Relaxed surfaces of InSn4 (P6/mmm)

Miller indices refer to the conventional cell with roughly a = 3.2 Å, c = 15.1 Å. A slab's termination, or an adsorbate's site, needn't be the most stable one. Unless it was free, the lattice is the bulk crystal's, which may come from another functional.

A (10-10) slab (6 In and 24 Sn atoms), relaxed in r2SCAN with the first 10 atoms held:
30
Lattice="3.2329 0 0 0 15.0979 0 0 0 28.3388" pbc="T T F"
In 0 0 12.77
Sn 0 3.025 12.77
Sn 0 6.037 12.77
Sn 0 9.061 12.77
Sn 0 12.073 12.77
In 1.616 0 15.569
Sn 1.616 3.025 15.569
Sn 1.616 6.037 15.569
Sn 1.616 9.061 15.569
Sn 1.616 12.073 15.569
Sn 0 3.013 7.113
Sn 0 12.085 7.113
Sn 0 6.027 7.172
Sn 0 9.071 7.172
In 0 0 7.401
Sn 1.616 3.01 9.811
Sn 1.616 12.088 9.811
Sn 1.616 6.036 9.873
Sn 1.616 9.062 9.873
In 1.616 0 10.12
In 0 0 18.219
Sn 0 3.01 18.528
Sn 0 6.036 18.466
Sn 0 9.062 18.466
Sn 0 12.088 18.528
In 1.616 0 20.938
Sn 1.616 3.013 21.226
Sn 1.616 6.027 21.167
Sn 1.616 9.071 21.167
Sn 1.616 12.085 21.226

A (0001) slab (1 In and 4 Sn atoms), relaxed in r2SCAN with the first atom held:
5
Lattice="3.2329 0 0 -1.6164 2.7998 0 0 0 26.4134" pbc="T T F"
Sn 0 0 13.207
In 0 0 7.155
Sn 0 0 10.183
Sn 0 0 16.213
Sn 0 0 19.222

A (11-20) slab (7 In and 28 Sn atoms), relaxed in r2SCAN with the first 15 atoms held:
35
Lattice="5.5995 0 0 0 15.0979 0 0 0 24.0386" pbc="T T F"
In 0 0 10.403
Sn 0 3.025 10.403
Sn 0 6.037 10.403
Sn 0 9.061 10.403
Sn 0 12.073 10.403
In 2.8 0 12.019
Sn 2.8 3.025 12.019
Sn 2.8 6.037 12.019
Sn 2.8 9.061 12.019
Sn 2.8 12.073 12.019
In 0 0 13.636
Sn 0 3.025 13.636
Sn 0 6.037 13.636
Sn 0 9.061 13.636
Sn 0 12.073 13.636
In 0 0 7.376
Sn 0 3.021 7.35
Sn 0 6.043 7.375
Sn 0 9.055 7.375
Sn 0 12.077 7.35
Sn 2.8 3.03 8.645
Sn 2.8 12.068 8.645
Sn 2.8 6.055 8.721
Sn 2.8 9.043 8.721
In 2.8 0 8.9
In 2.8 0 15.139
Sn 2.8 6.055 15.317
Sn 2.8 9.043 15.317
Sn 2.8 3.03 15.394
Sn 2.8 12.068 15.394
In 0 0 16.662
Sn 0 3.021 16.688
Sn 0 6.043 16.664
Sn 0 9.055 16.664
Sn 0 12.077 16.688

A (20-21) slab (8 In and 32 Sn atoms), relaxed in r2SCAN with the first 16 atoms held:
40
Lattice="3.2329 0 0 1.6164 30.3253 0 0 0 25.212" pbc="T T F"
In 1.616 14.775 10.515
Sn 1.616 17.787 10.794
Sn 1.616 20.786 11.072
Sn 1.616 23.797 11.352
Sn 1.616 26.797 11.63
In 1.616 29.808 11.909
Sn 3.233 2.495 12.188
Sn 3.233 5.494 12.466
Sn 3.233 8.505 12.746
Sn 3.233 11.505 13.024
In 3.233 14.516 13.303
Sn 3.233 17.528 13.582
Sn 3.233 20.528 13.86
Sn 3.233 23.539 14.139
Sn 3.233 26.538 14.418
In 3.233 29.55 14.697
Sn 3.233 9.086 6.807
Sn 3.233 11.978 7.413
In 3.233 14.954 7.804
Sn 3.233 18.013 8.075
Sn 3.233 21.008 8.396
Sn 3.233 24.038 8.663
Sn 3.233 27.051 8.92
In 3.233 30.097 9.196
Sn 1.616 2.814 9.483
Sn 1.616 8.784 9.45
Sn 1.616 5.788 9.846
Sn 1.616 11.797 10.076
Sn 1.616 2.202 15.136
Sn 1.616 8.212 15.366
Sn 1.616 11.185 15.729
Sn 1.616 5.216 15.762
In 1.616 14.228 16.016
Sn 1.616 17.274 16.292
Sn 1.616 20.287 16.549
Sn 1.616 23.317 16.816
Sn 1.616 26.312 17.137
In 1.616 29.371 17.408
Sn 3.233 2.022 17.799
Sn 3.233 4.914 18.405

A (21-30) slab (10 In and 40 Sn atoms), relaxed in r2SCAN with the first 20 atoms held:
50
Lattice="8.5534 0 0 0 15.0979 0 0 0 23.8639" pbc="T T F"
In 7.942 0 10.345
Sn 7.942 3.025 10.345
Sn 7.942 6.037 10.345
Sn 7.942 9.061 10.345
Sn 7.942 12.073 10.345
In 4.888 0 11.403
Sn 4.888 3.025 11.403
Sn 4.888 6.037 11.403
Sn 4.888 9.061 11.403
Sn 4.888 12.073 11.403
In 1.833 0 12.461
Sn 1.833 3.025 12.461
Sn 1.833 6.037 12.461
Sn 1.833 9.061 12.461
Sn 1.833 12.073 12.461
In 7.331 0 13.519
Sn 7.331 3.025 13.519
Sn 7.331 6.037 13.519
Sn 7.331 9.061 13.519
Sn 7.331 12.073 13.519
Sn 8.476 3.034 7.311
Sn 8.476 12.064 7.311
In 8.5 0 7.381
Sn 8.485 6.055 7.377
Sn 8.485 9.043 7.377
Sn 5.542 3.043 8.227
Sn 5.542 12.055 8.227
Sn 5.481 6.047 8.259
Sn 5.481 9.051 8.259
In 5.464 0 8.352
Sn 2.402 3.031 9.149
Sn 2.402 12.067 9.149
Sn 2.466 6.047 9.184
Sn 2.466 9.051 9.184
In 2.45 0 9.348
In 4.27 0 14.515
Sn 4.319 3.031 14.715
Sn 4.255 6.047 14.68
Sn 4.255 9.051 14.68
Sn 4.319 12.067 14.715
In 1.257 0 15.512
Sn 1.178 3.043 15.637
Sn 1.24 6.047 15.605
Sn 1.24 9.051 15.605
Sn 1.178 12.055 15.637
In 6.773 0 16.483
Sn 6.789 6.055 16.487
Sn 6.789 9.043 16.487
Sn 6.798 3.034 16.553
Sn 6.798 12.064 16.553
